Relaxed structures from a DFT study of these cases:
- dicarbonyl(methylcyclopentadienyl)(nitrosyl)molybdenum adsorbed on amorphous TiO2 with 4.1 OH per nm²
- the reaction O-H* + Mo(MeCp)(CO)2(NO) → O-Mo(CO)2(NO)* + MeCpH (Mo(MeCp)(CO)2(NO) = dicarbonyl(methylcyclopentadienyl)(nitrosyl)molybdenum) on amorphous TiO2 with 4.1 OH per nm²
- the reaction Mo(MeCp)(CO)2(NO) → Mo(MeCp)(CO)(NO)* + CO (Mo(MeCp)(CO)2(NO) = dicarbonyl(methylcyclopentadienyl)(nitrosyl)molybdenum) on amorphous TiO2 with 4.1 OH per nm²
- the reaction Mo(MeCp)(CO)2(NO) → Mo(CO)2(NO)* + MeCp* (Mo(MeCp)(CO)2(NO) = dicarbonyl(methylcyclopentadienyl)(nitrosyl)molybdenum) on amorphous TiO2 with 4.1 OH per nm²

They can include metastable forms and reference structures, such as a clean host or a free molecule. Learned potentials proposed many of the starting structures, and made any amorphous part.

A slab (C7H13MoNO77Ti36), relaxed in r2SCAN+rVV10 with the first 47 atoms held:
135
Lattice="13 0 0 -6.5 11.2583 0 0 0 32.5" pbc="T T F"
O 7.145 3.862 6
O -3.152 5.491 6.403
O 4.19 3.112 6.476
O 3.922 0.177 6.751
Ti 8.773 4.061 6.781
O -2.293 8.465 6.923
O 9.6 2.466 7.042
Ti 5.65 3.967 7.07
Ti -2.344 6.75 7.476
Ti 3.905 1.723 7.724
O 5.365 5.664 7.66
Ti -2.189 10.043 7.885
O -0.652 6.258 7.987
Ti 9.406 1.253 8.396
O 8.118 4.448 8.43
O 4.618 8.38 8.356
O 4.009 11.092 8.418
O 5.609 2.754 8.466
O 7.615 0.843 8.588
O 2.293 1.978 8.579
O -0.467 9.516 8.633
O -3.709 9.711 8.83
Ti 5.281 6.845 9.042
O 4.681 0.531 9.054
O -3.212 6.684 9.059
O 7.301 7.459 9.077
O 1.489 4.777 9.332
O 6.505 10.214 9.358
Ti 4.756 9.804 9.48
Ti 6.247 1.338 9.596
Ti 8.244 5.801 9.605
Ti 0.102 5.889 9.558
Ti -5.104 9.102 9.731
O 9.808 2.031 9.946
O 3.756 6.204 9.909
Ti 1.299 1.832 10.098
Ti 0.307 9.35 10.187
O 2.165 9.78 10.227
O -0.526 1.768 10.281
O 6.402 5.481 10.282
O 0.693 7.411 10.531
Ti 2.87 4.807 10.566
O -1.097 5.112 10.661
O 4.293 3.589 10.766
O 5.373 8.192 10.752
O -0.17 11.157 10.923
O 1.778 0.325 10.963
O 6.77 2.564 11.091
O 8.897 5.02 11.146
Ti 10.987 1.431 11.198
O -1.399 8.983 11.246
O 1.808 3.081 11.343
O 4.393 10.729 11.274
Ti 5.806 4.258 11.447
O -4.396 8.787 11.435
Ti -2.46 4.954 11.833
Ti 2.672 10.123 11.945
O 1.968 5.521 12.099
O 8.777 0.716 12.154
O 10.702 3.061 12.151
Ti 1.509 7.297 12.276
Ti -2.824 8.582 12.327
O 4.682 5.593 12.366
Ti 5.064 7.508 12.358
O 3.13 8.137 12.357
O 0.942 9.331 12.407
O -2.502 6.762 12.513
Ti 2.154 0.073 12.726
Ti 7.44 1.798 12.683
Ti -0.736 10.353 12.668
O -2.696 10.607 12.76
O 6.783 6.999 13.005
O 11.921 1.199 13.093
Ti 1.871 3.379 13.213
O 6.311 3.903 13.331
O 5.439 9.006 13.446
O 6.28 0.685 13.504
O 2.155 1.634 13.591
O -5.594 10.353 13.633
O -2.236 4.762 13.797
O 0.418 6.879 13.776
Ti -1.456 3.028 13.882
O 0.263 3.695 13.945
O -1.167 9.025 13.884
Ti 5.422 10.821 13.914
H 0.335 5.935 13.99
Ti 7.294 8.379 14.019
O 3.48 10.53 14.028
O 8.35 2.584 14.136
O -3.818 8.204 14.063
O 3.245 4.028 14.218
Ti 4.764 4.958 14.194
Ti -2.999 6.447 14.413
O 4.367 6.703 14.667
O 8.452 5.625 14.988
H 7.061 0.359 15.102
Ti 7.453 4.151 15.052
Ti -0.313 8.14 15.329
O 1.333 9.003 15.263
O 10.79 2.431 15.38
O -1.794 6.931 15.577
Ti 2.688 10.097 15.622
O 7.839 0.374 15.691
O 5.841 4.64 15.698
O 6.674 8.187 15.714
O 5.769 11.093 15.679
Ti 9.061 1.903 15.8
Ti 4.97 7.587 16.15
H 6.234 10.361 16.113
H -2.092 9.582 16.317
O 8.176 3.229 16.545
O 0.738 6.576 16.481
O 3.877 8.977 16.47
O -1.141 9.576 16.477
O 9.854 0.386 16.825
H 10.828 0.366 16.81
N 0.331 7.358 17.334
H 5.358 5.659 17.472
O 4.985 6.542 17.614
Mo -0.433 8.714 18.254
H 5.84 0.559 18.446
H 1.837 10.854 18.418
C -2.074 7.722 18.637
O -3.004 7.133 18.981
C 1.011 10.465 18.995
C -0.297 10.999 19.052
H -3.028 11.083 19.617
C 1.045 9.342 19.876
C -1.081 10.252 19.964
H 1.9 8.707 20.052
C -2.478 10.556 20.397
C -0.239 9.206 20.483
H -3.028 9.65 20.651
H -0.52 8.496 21.245
H -2.466 11.197 21.283

A slab (C7H13MoNO77Ti36), relaxed in r2SCAN+rVV10 with the first 47 atoms held:
135
Lattice="13 0 0 -6.5 11.2583 0 0 0 32.5" pbc="T T F"
O 7.145 3.862 6
O -3.152 5.491 6.403
O 4.19 3.112 6.476
O 3.922 0.177 6.751
Ti 8.773 4.061 6.781
O -2.293 8.465 6.923
O 9.6 2.466 7.042
Ti 5.65 3.967 7.07
Ti -2.344 6.75 7.476
Ti 3.905 1.723 7.724
O 5.365 5.664 7.66
Ti -2.189 10.043 7.885
O -0.652 6.258 7.987
Ti 9.406 1.253 8.396
O 8.118 4.448 8.43
O 4.618 8.38 8.356
O 4.009 11.092 8.418
O 5.609 2.754 8.466
O 7.615 0.843 8.588
O 2.293 1.978 8.579
O -0.467 9.516 8.633
O -3.709 9.711 8.83
Ti 5.281 6.845 9.042
O 4.681 0.531 9.054
O -3.212 6.684 9.059
O 7.301 7.459 9.077
O 1.489 4.777 9.332
O 6.505 10.214 9.358
Ti 4.756 9.804 9.48
Ti 6.247 1.338 9.596
Ti 8.244 5.801 9.605
Ti 0.102 5.889 9.558
Ti -5.104 9.102 9.731
O 9.808 2.031 9.946
O 3.756 6.204 9.909
Ti 1.299 1.832 10.098
Ti 0.307 9.35 10.187
O 2.165 9.78 10.227
O -0.526 1.768 10.281
O 6.402 5.481 10.282
O 0.693 7.411 10.531
Ti 2.87 4.807 10.566
O -1.097 5.112 10.661
O 4.293 3.589 10.766
O 5.373 8.192 10.752
O -0.17 11.157 10.923
O 1.778 0.325 10.963
O 6.77 2.564 11.091
O 8.896 5.017 11.145
Ti 10.988 1.43 11.198
O -1.403 8.986 11.237
O 1.808 3.081 11.343
O 4.392 10.728 11.275
Ti 5.806 4.259 11.447
O -4.395 8.794 11.437
Ti -2.461 4.953 11.832
Ti 2.671 10.122 11.945
O 10.704 3.06 12.149
O 1.965 5.522 12.099
O 8.776 0.717 12.154
Ti 1.507 7.296 12.281
Ti -2.818 8.582 12.327
O 4.681 5.591 12.367
Ti 5.063 7.507 12.357
O 3.127 8.136 12.358
O 0.941 9.333 12.406
O -2.506 6.761 12.51
Ti 2.152 0.069 12.725
Ti 7.442 1.802 12.682
Ti -0.737 10.356 12.663
O -2.694 10.613 12.759
O 6.781 6.999 13.003
O 11.918 1.198 13.095
Ti 1.869 3.375 13.213
O 6.312 3.901 13.33
O 5.436 9.004 13.445
O 6.283 0.686 13.504
O 2.149 1.63 13.591
O -5.598 10.351 13.636
O -2.24 4.76 13.795
O 0.434 6.883 13.798
Ti -1.455 3.029 13.881
O 0.262 3.695 13.945
O -1.178 9.01 13.858
Ti 5.419 10.819 13.914
H 0.346 5.939 14.012
Ti 7.292 8.378 14.019
O 3.477 10.528 14.026
O 8.356 2.59 14.133
O -3.821 8.203 14.065
O 3.244 4.023 14.217
Ti 4.763 4.954 14.195
Ti -3.004 6.445 14.411
O 4.367 6.697 14.669
O 8.446 5.626 14.988
H 7.08 0.374 15.062
Ti 7.451 4.15 15.052
Ti -0.33 8.154 15.331
O 1.306 9.032 15.265
O 10.796 2.432 15.383
O -1.797 6.928 15.573
Ti 2.682 10.102 15.621
O 7.842 0.387 15.672
O 5.837 4.627 15.7
O 6.669 8.188 15.713
O 5.762 11.09 15.68
Ti 9.067 1.908 15.798
Ti 4.964 7.588 16.149
H 6.232 10.361 16.116
H -2.165 9.58 16.233
O -1.22 9.604 16.425
O 8.176 3.229 16.546
O 0.716 6.648 16.533
O 3.863 8.972 16.466
O 9.844 0.386 16.829
H 10.818 0.362 16.826
H 5.466 0.747 17.036
N 0.286 7.447 17.363
H 5.36 5.656 17.465
O 4.985 6.538 17.61
C 5.514 1.04 18.087
H 6.196 1.889 18.155
Mo -0.539 8.804 18.232
H 4.521 1.361 18.399
H 1.66 11.038 18.388
C -2.15 7.755 18.607
O -3.062 7.13 18.933
C 0.82 10.646 18.942
C -0.499 11.168 18.928
C -1.28 10.394 19.824
C 0.855 9.554 19.863
H -2.325 10.558 20.042
H 1.727 8.96 20.098
C -0.443 9.395 20.428
H -0.73 8.712 21.211

A slab (C2H5MoNO78Ti36), relaxed in r2SCAN+rVV10 with the first 47 atoms held:
123
Lattice="13 0 0 -6.5 11.2583 0 0 0 32.5" pbc="T T F"
O 7.145 3.862 6
O -3.152 5.491 6.403
O 4.19 3.112 6.476
O 3.922 0.177 6.751
Ti 8.773 4.061 6.781
O -2.293 8.465 6.923
O 9.6 2.466 7.042
Ti 5.65 3.967 7.07
Ti -2.344 6.75 7.476
Ti 3.905 1.723 7.724
O 5.365 5.664 7.66
Ti -2.189 10.043 7.885
O -0.652 6.258 7.987
Ti 9.406 1.253 8.396
O 8.118 4.448 8.43
O 4.618 8.38 8.356
O 4.009 11.092 8.418
O 5.609 2.754 8.466
O 7.615 0.843 8.588
O 2.293 1.978 8.579
O -0.467 9.516 8.633
O -3.709 9.711 8.83
Ti 5.281 6.845 9.042
O 4.681 0.531 9.054
O -3.212 6.684 9.059
O 7.301 7.459 9.077
O 1.489 4.777 9.332
O 6.505 10.214 9.358
Ti 4.756 9.804 9.48
Ti 6.247 1.338 9.596
Ti 8.244 5.801 9.605
Ti 0.102 5.889 9.558
Ti -5.104 9.102 9.731
O 9.808 2.031 9.946
O 3.756 6.204 9.909
Ti 1.299 1.832 10.098
Ti 0.307 9.35 10.187
O 2.165 9.78 10.227
O -0.526 1.768 10.281
O 6.402 5.481 10.282
O 0.693 7.411 10.531
Ti 2.87 4.807 10.566
O -1.097 5.112 10.661
O 4.293 3.589 10.766
O 5.373 8.192 10.752
O -0.17 11.157 10.923
O 1.778 0.325 10.963
O 6.771 2.56 11.074
Ti 10.988 1.425 11.201
O 8.909 5.035 11.152
O -1.408 8.986 11.215
O 1.808 3.079 11.344
O 4.384 10.727 11.277
Ti 5.81 4.258 11.444
O -4.392 8.777 11.434
Ti -2.449 4.954 11.844
Ti 2.662 10.112 11.956
O 8.764 0.717 12.15
O 1.972 5.517 12.099
O 10.698 3.057 12.162
Ti 1.499 7.289 12.303
Ti -2.813 8.572 12.318
O 4.701 5.584 12.378
Ti 5.069 7.507 12.363
O 3.121 8.138 12.373
O 0.923 9.355 12.413
O -2.454 6.759 12.53
Ti -0.767 10.421 12.598
Ti 2.137 0.075 12.728
Ti 7.445 1.815 12.674
O -2.699 10.638 12.706
O 6.793 7.006 12.986
O 11.903 1.18 13.098
Ti 1.882 3.382 13.216
O 6.366 3.884 13.31
O 6.284 0.694 13.504
O 5.427 8.991 13.471
O 2.156 1.634 13.589
O -5.604 10.344 13.631
O -2.193 4.76 13.809
O 0.469 6.888 13.823
O -1.229 9.063 13.812
Ti -1.452 3.006 13.89
Ti 5.387 10.802 13.936
O 0.269 3.661 13.953
H 0.243 5.955 13.967
Ti 7.321 8.376 14.009
O -3.793 8.176 14.057
O 3.441 10.527 14.061
O 8.353 2.516 14.16
O 3.277 4.009 14.21
Ti 4.802 4.935 14.2
Ti -2.922 6.456 14.448
O 4.406 6.662 14.696
H 7.068 0.315 15.006
O 8.532 5.6 14.993
Ti 7.515 4.133 15.053
Ti -0.444 8.369 15.29
O 1.416 8.808 15.343
O 10.77 2.4 15.384
O -1.666 6.933 15.591
O 5.904 4.609 15.687
O 6.735 8.132 15.699
Ti 2.696 9.979 15.666
O 5.77 11.108 15.682
O 7.695 0.279 15.763
Ti 9.069 1.841 15.815
H 6.29 10.438 16.148
Ti 5.047 7.537 16.174
O 8.231 3.199 16.544
O 3.971 8.951 16.458
O -0.842 9.584 16.489
O 9.815 0.324 16.818
H 10.789 0.307 16.847
H 5.435 5.632 17.624
O 5.058 6.522 17.648
Mo -0.031 10.992 17.666
N 6.74 1.339 18.482
C 1.386 10.284 18.775
O 6.796 2.382 19.005
C -1.236 10.531 19.157
O 2.208 9.849 19.455
O -1.916 10.286 20.046

A slab (C2H5MoNO78Ti36), relaxed in r2SCAN+rVV10 with the first 47 atoms held:
123
Lattice="13 0 0 -6.5 11.2583 0 0 0 32.5" pbc="T T F"
O 7.145 3.862 6
O -3.152 5.491 6.403
O 4.19 3.112 6.476
O 3.922 0.177 6.751
Ti 8.773 4.061 6.781
O -2.293 8.465 6.923
O 9.6 2.466 7.042
Ti 5.65 3.967 7.07
Ti -2.344 6.75 7.476
Ti 3.905 1.723 7.724
O 5.365 5.664 7.66
Ti -2.189 10.043 7.885
O -0.652 6.258 7.987
Ti 9.406 1.253 8.396
O 8.118 4.448 8.43
O 4.618 8.38 8.356
O 4.009 11.092 8.418
O 5.609 2.754 8.466
O 7.615 0.843 8.588
O 2.293 1.978 8.579
O -0.467 9.516 8.633
O -3.709 9.711 8.83
Ti 5.281 6.845 9.042
O 4.681 0.531 9.054
O -3.212 6.684 9.059
O 7.301 7.459 9.077
O 1.489 4.777 9.332
O 6.505 10.214 9.358
Ti 4.756 9.804 9.48
Ti 6.247 1.338 9.596
Ti 8.244 5.801 9.605
Ti 0.102 5.889 9.558
Ti -5.104 9.102 9.731
O 9.808 2.031 9.946
O 3.756 6.204 9.909
Ti 1.299 1.832 10.098
Ti 0.307 9.35 10.187
O 2.165 9.78 10.227
O -0.526 1.768 10.281
O 6.402 5.481 10.282
O 0.693 7.411 10.531
Ti 2.87 4.807 10.566
O -1.097 5.112 10.661
O 4.293 3.589 10.766
O 5.373 8.192 10.752
O -0.17 11.157 10.923
O 1.778 0.325 10.963
O 6.773 2.566 11.071
Ti 10.988 1.426 11.2
O 8.914 5.04 11.154
O -1.403 8.984 11.229
O 1.806 3.078 11.347
O 4.386 10.729 11.273
Ti 5.807 4.26 11.444
O -4.391 8.766 11.434
Ti -2.445 4.953 11.848
Ti 2.664 10.114 11.954
O 8.764 0.719 12.148
O 1.965 5.52 12.094
O 10.696 3.055 12.168
Ti 1.501 7.29 12.302
Ti -2.819 8.57 12.323
O 4.694 5.589 12.37
Ti 5.066 7.51 12.364
O 3.123 8.14 12.366
O 0.926 9.357 12.417
O -2.441 6.759 12.538
Ti -0.765 10.414 12.601
Ti 2.14 0.075 12.729
Ti 7.443 1.818 12.668
O -2.701 10.624 12.712
O 6.792 6.997 12.99
O 11.905 1.18 13.099
Ti 1.873 3.374 13.22
O 6.348 3.887 13.316
O 6.276 0.7 13.491
O 5.437 8.99 13.471
O 2.169 1.631 13.593
O -5.598 10.343 13.635
O -2.187 4.757 13.815
O 0.469 6.891 13.823
O -1.21 9.079 13.846
Ti -1.465 2.997 13.901
Ti 5.403 10.804 13.934
O 0.258 3.64 13.963
H 0.243 5.958 13.967
Ti 7.322 8.366 14.011
O 3.447 10.519 14.034
O -3.786 8.174 14.059
O 8.34 2.526 14.156
O 3.259 4.03 14.198
Ti 4.787 4.95 14.192
Ti -2.907 6.456 14.452
O 4.376 6.683 14.667
H 7.092 0.309 14.928
Ti 7.503 4.154 15.046
O 8.55 5.598 14.992
Ti -0.422 8.358 15.307
O 10.74 2.377 15.389
O 1.441 8.789 15.353
O -1.65 6.928 15.599
Ti 2.713 9.974 15.634
O 7.696 0.259 15.704
O 5.915 4.702 15.675
O 6.736 8.109 15.698
O 5.754 11.111 15.682
Ti 9.032 1.839 15.815
Ti 5.039 7.524 16.157
H 6.251 10.433 16.161
O 3.998 8.962 16.443
O 8.194 3.2 16.539
O -0.805 9.556 16.532
O 4.232 2.31 16.61
O 9.732 0.296 16.855
C 4.966 1.475 16.918
H 10.695 0.294 16.978
Mo 6.125 0.022 17.441
H 5.356 5.629 17.616
O 5.003 6.528 17.649
N 7.009 1.176 18.532
C -1.649 10.961 18.908
O 7.63 1.824 19.281
O -2.393 10.819 19.769

A slab (C8H13MoNO78Ti36), relaxed in r2SCAN+rVV10 with the first 47 atoms held:
137
Lattice="13 0 0 -6.5 11.2583 0 0 0 32.5" pbc="T T F"
O 7.145 3.862 6
O -3.152 5.491 6.403
O 4.19 3.112 6.476
O 3.922 0.177 6.751
Ti 8.773 4.061 6.781
O -2.293 8.465 6.923
O 9.6 2.466 7.042
Ti 5.65 3.967 7.07
Ti -2.344 6.75 7.476
Ti 3.905 1.723 7.724
O 5.365 5.664 7.66
Ti -2.189 10.043 7.885
O -0.652 6.258 7.987
Ti 9.406 1.253 8.396
O 8.118 4.448 8.43
O 4.618 8.38 8.356
O 4.009 11.092 8.418
O 5.609 2.754 8.466
O 7.615 0.843 8.588
O 2.293 1.978 8.579
O -0.467 9.516 8.633
O -3.709 9.711 8.83
Ti 5.281 6.845 9.042
O 4.681 0.531 9.054
O -3.212 6.684 9.059
O 7.301 7.459 9.077
O 1.489 4.777 9.332
O 6.505 10.214 9.358
Ti 4.756 9.804 9.48
Ti 6.247 1.338 9.596
Ti 8.244 5.801 9.605
Ti 0.102 5.889 9.558
Ti -5.104 9.102 9.731
O 9.808 2.031 9.946
O 3.756 6.204 9.909
Ti 1.299 1.832 10.098
Ti 0.307 9.35 10.187
O 2.165 9.78 10.227
O -0.526 1.768 10.281
O 6.402 5.481 10.282
O 0.693 7.411 10.531
Ti 2.87 4.807 10.566
O -1.097 5.112 10.661
O 4.293 3.589 10.766
O 5.373 8.192 10.752
O -0.17 11.157 10.923
O 1.778 0.325 10.963
O 6.746 2.555 11.065
O 8.908 4.987 11.122
Ti 10.993 1.426 11.199
O -1.48 8.967 11.162
O 4.387 10.744 11.257
O 1.811 3.073 11.355
Ti 5.81 4.247 11.439
O -4.406 8.855 11.482
Ti -2.454 4.924 11.828
Ti 2.66 10.181 12.028
O 8.682 0.759 12.059
O 1.968 5.538 12.092
O 10.649 3.057 12.182
Ti 1.515 7.294 12.293
Ti -2.795 8.587 12.31
O 4.72 5.566 12.384
Ti 5.065 7.492 12.353
O 3.11 8.114 12.354
O 0.905 9.357 12.415
O -2.676 6.744 12.543
Ti -0.746 10.438 12.57
Ti 7.382 1.805 12.69
Ti -4.398 11.239 12.722
O -2.693 10.584 12.818
O 11.975 1.216 13.042
O 6.815 7.014 12.975
Ti 1.893 3.277 13.231
O 6.328 3.8 13.317
O 6.232 0.651 13.534
O 5.382 8.93 13.503
O 2.145 1.535 13.603
O -1.191 8.916 13.674
O -5.608 10.285 13.668
O -2.056 4.804 13.783
O 3.448 10.629 13.79
Ti -1.399 2.942 13.858
O 0.493 6.874 13.91
Ti 5.206 10.779 13.869
O 0.317 3.634 13.997
H 0.378 5.92 14.06
Ti 7.259 8.361 14.058
O 8.317 2.441 14.163
O 3.283 3.93 14.202
Ti 4.77 4.908 14.204
Ti -2.999 6.321 14.414
O -3.812 8.139 14.35
O 4.269 6.614 14.664
O 8.498 5.429 14.846
Ti 7.441 3.99 15.073
Ti -0.487 8.249 15.169
H 7.052 0.174 15.262
O 10.765 2.4 15.319
H -1.973 10.261 15.532
O 5.584 11.071 15.643
O 5.85 4.565 15.691
O -1.808 6.925 15.738
O 6.568 8.051 15.698
Ti 9.09 1.746 15.814
O 1.013 8.926 15.76
O 7.796 0.267 15.873
Ti 4.811 7.646 16.074
O -1.648 9.575 16.125
H 6.417 10.846 16.079
O 3.678 9.002 16.388
O 8.201 3.1 16.547
H 10.835 0.176 16.599
Mo -3.249 8.254 16.733
O 9.916 0.397 16.922
Ti 2.197 9.966 16.87
N -4.47 9.459 17.246
C 8.498 6.825 17.326
O -5.292 10.255 17.52
H 5.28 5.82 17.561
O 4.755 6.633 17.568
H 1.51 6.604 17.72
H -0.169 7.186 17.696
O 7.795 6.039 17.778
H -0.512 9.876 18.174
C 0.763 7.184 18.266
C 0.504 9.772 18.522
C -2.61 8.141 18.585
C 1.248 8.561 18.56
H 7.597 0.618 18.914
C 1.354 10.828 18.903
H 3.381 8.189 19.049
C 2.562 8.889 18.974
H 0.549 6.654 19.198
C 2.628 10.279 19.186
H 3.511 10.84 19.448
O -2.293 8.053 19.686

A slab (C8H13MoNO78Ti36), relaxed in r2SCAN+rVV10 with the first 47 atoms held:
137
Lattice="13 0 0 -6.5 11.2583 0 0 0 32.5" pbc="T T F"
O 7.145 3.862 6
O -3.152 5.491 6.403
O 4.19 3.112 6.476
O 3.922 0.177 6.751
Ti 8.773 4.061 6.781
O -2.293 8.465 6.923
O 9.6 2.466 7.042
Ti 5.65 3.967 7.07
Ti -2.344 6.75 7.476
Ti 3.905 1.723 7.724
O 5.365 5.664 7.66
Ti -2.189 10.043 7.885
O -0.652 6.258 7.987
Ti 9.406 1.253 8.396
O 8.118 4.448 8.43
O 4.618 8.38 8.356
O 4.009 11.092 8.418
O 5.609 2.754 8.466
O 7.615 0.843 8.588
O 2.293 1.978 8.579
O -0.467 9.516 8.633
O -3.709 9.711 8.83
Ti 5.281 6.845 9.042
O 4.681 0.531 9.054
O -3.212 6.684 9.059
O 7.301 7.459 9.077
O 1.489 4.777 9.332
O 6.505 10.214 9.358
Ti 4.756 9.804 9.48
Ti 6.247 1.338 9.596
Ti 8.244 5.801 9.605
Ti 0.101 5.889 9.558
Ti -5.105 9.102 9.731
O 9.809 2.031 9.945
O 3.756 6.204 9.909
Ti 1.299 1.832 10.098
Ti 0.307 9.35 10.187
O 2.165 9.78 10.227
O -0.526 1.768 10.281
O 6.402 5.481 10.282
O 0.693 7.411 10.531
Ti 2.87 4.807 10.566
O -1.097 5.112 10.661
O 4.293 3.589 10.766
O 5.373 8.192 10.752
O -0.17 11.157 10.923
O 1.778 0.325 10.963
O 6.777 2.561 11.072
Ti 10.988 1.424 11.204
O 8.9 5.031 11.151
O -1.4 8.988 11.227
O 1.806 3.084 11.341
O 4.383 10.72 11.28
Ti 5.811 4.257 11.443
O -4.393 8.8 11.443
Ti -2.453 4.949 11.836
Ti 2.662 10.125 11.953
O 1.973 5.524 12.099
O 8.782 0.723 12.152
O 10.688 3.056 12.157
Ti 1.518 7.296 12.288
Ti -2.817 8.581 12.32
O 4.708 5.59 12.374
Ti 5.087 7.511 12.372
O 3.125 8.148 12.371
O 0.923 9.356 12.422
O -2.47 6.765 12.514
Ti -0.756 10.441 12.593
Ti 2.136 0.067 12.729
Ti 7.468 1.839 12.681
O -2.684 10.637 12.727
O 6.812 7.02 12.966
O 11.893 1.181 13.092
Ti 1.878 3.381 13.215
O 6.361 3.879 13.312
O 6.304 0.709 13.476
O 5.438 8.995 13.486
O 2.148 1.631 13.575
O -5.594 10.359 13.665
O -2.182 4.772 13.786
O 0.479 6.876 13.825
O -1.213 9.059 13.842
Ti -1.45 3.001 13.884
O 0.269 3.671 13.953
H 0.253 5.939 13.952
Ti 7.327 8.385 14.012
Ti 5.351 10.812 13.967
O -3.776 8.186 14.062
O 3.449 10.555 14.122
O 8.359 2.537 14.172
O 3.272 4.012 14.2
Ti 4.798 4.94 14.197
Ti -2.925 6.447 14.429
O 4.41 6.673 14.674
H 4.492 1.405 14.963
O 8.543 5.601 14.983
H 7.016 0.379 15.131
Ti 7.51 4.14 15.061
Ti -0.392 8.277 15.21
O 10.763 2.455 15.382
O 1.386 8.81 15.376
O -1.637 6.906 15.566
O 5.901 4.638 15.684
O 6.779 8.066 15.689
H -3.767 10.775 15.72
O 5.815 11.213 15.677
O 7.729 0.328 15.798
Ti 9.068 1.861 15.844
Ti 2.67 10.004 15.753
C 4.349 1.048 15.972
H -6.302 11.064 16.036
Ti 5.065 7.55 16.15
C 3.408 0.058 16.375
O 4.008 8.983 16.398
H -1.801 9.856 16.525
O 8.201 3.219 16.56
O -0.876 9.498 16.551
H 10.868 0.345 16.776
O 9.892 0.369 16.805
C 5.031 1.489 17.106
H 5.698 2.339 17.16
H 5.376 5.649 17.617
O 5.023 6.548 17.631
C -3.01 11.142 17.759
Mo 0.201 10.872 17.875
H -4.528 9.644 17.957
C 4.53 0.756 18.237
N 1.636 9.825 18.283
C -3.859 10.236 18.586
O 2.435 9.159 18.842
C 7.549 1.035 18.951
H -3.265 9.541 19.183
H 4.592 1.101 19.261
H -4.473 10.804 19.291
C -0.533 10.152 19.535
O 8.045 1.84 19.604
O -0.923 9.721 20.526
